Relaxed structures: NiSn with Co on 1 of 10 Ni sites and Al on 5 of 10 Sn sites

The cell and atoms relaxed within their starting symmetry. The learned potential PET-MAD chose the sites of any additives.

The crystal (Al5CoNi9Sn5), relaxed in r2SCAN:
20
Lattice="6.3162 -0.2664 -0.1667 -0.3001 6.2858 -0.3602 -0.309 -3.5256 7.8094" pbc="T T T"
Ni 0.046 0.043 0.031
Sn 5.175 1.941 0.463
Al 2.038 1.008 0.948
Ni 4.157 -0.299 1.285
Ni 1.108 3.237 1.452
Al -0.335 5.22 1.753
Al 3.332 3.848 2.063
Ni 2.199 -0.483 2.823
Ni 5.466 3.005 2.859
Sn 4.443 0.676 3.612
Sn 1.297 1.864 3.703
Ni 0.25 -0.472 4.396
Ni 3.554 3.013 4.443
Al 2.362 -1.39 5.087
Al -0.213 -2.418 5.701
Co 4.576 -0.825 5.772
Ni 1.578 2.953 6.121
Sn 3.614 1.403 6.482
Sn 0.493 0.592 6.778
Ni 2.606 -0.722 7.483
